Relaxed crystal structures

Sc6TeSe2 (P21/c), relaxed in r2SCAN:
{"group": "P2_1/c", "cell": {"a": 6.284, "b": 6.945, "c": 10.88, "beta": 119.52}, "sites": [["Sc", "4e", 0.0829, 0.0439, 0.276], ["Sc", "4e", 0.2325, 0.6437, 0.0744], ["Sc", "4e", 0.432, 0.2142, 0.0657], ["Se", "4e", 0.3504, 0.1311, 0.7888], ["Te", "2a", 0, 0, 0]]}

Y6Te2S (P21/c), relaxed in r2SCAN:
{"group": "P2_1/c", "cell": {"a": 6.789, "b": 7.577, "c": 11.91, "beta": 123.73}, "sites": [["Y", "4e", 0.0939, 0.0225, 0.2541], ["Y", "4e", 0.1946, 0.675, 0.0491], ["Y", "4e", 0.3998, 0.1872, 0.0455], ["Te", "4e", 0.3334, 0.129, 0.7571], ["S", "2a", 0, 0, 0]]}

Y6Se2S (P21/c), relaxed in r2SCAN:
{"group": "P2_1/c", "cell": {"a": 6.675, "b": 7.229, "c": 11.47, "beta": 120.83}, "sites": [["Y", "4e", 0.0766, 0.0298, 0.2548], ["Y", "4e", 0.2204, 0.6706, 0.0712], ["Y", "4e", 0.3976, 0.1938, 0.0539], ["Se", "4e", 0.3444, 0.1341, 0.78], ["S", "2a", 0, 0, 0]]}

Sc6Te2S (P21/c), relaxed in r2SCAN:
{"group": "P2_1/c", "cell": {"a": 6.196, "b": 7.112, "c": 10.98, "beta": 122.35}, "sites": [["Sc", "4e", 0.1068, 0.0274, 0.2576], ["Sc", "4e", 0.1888, 0.6717, 0.0402], ["Sc", "4e", 0.392, 0.1948, 0.041], ["Te", "4e", 0.3408, 0.1181, 0.7606], ["S", "2a", 0, 0, 0]]}

Lu6Te2S (P21/c), relaxed in r2SCAN:
{"group": "P2_1/c", "cell": {"a": 6.5, "b": 7.297, "c": 11.548, "beta": 122.47}, "sites": [["Lu", "4e", 0.0926, 0.0256, 0.2547], ["Lu", "4e", 0.1913, 0.6705, 0.0442], ["Lu", "4e", 0.3988, 0.198, 0.042], ["Te", "4e", 0.3486, 0.1247, 0.7626], ["S", "2a", 0, 0, 0]]}
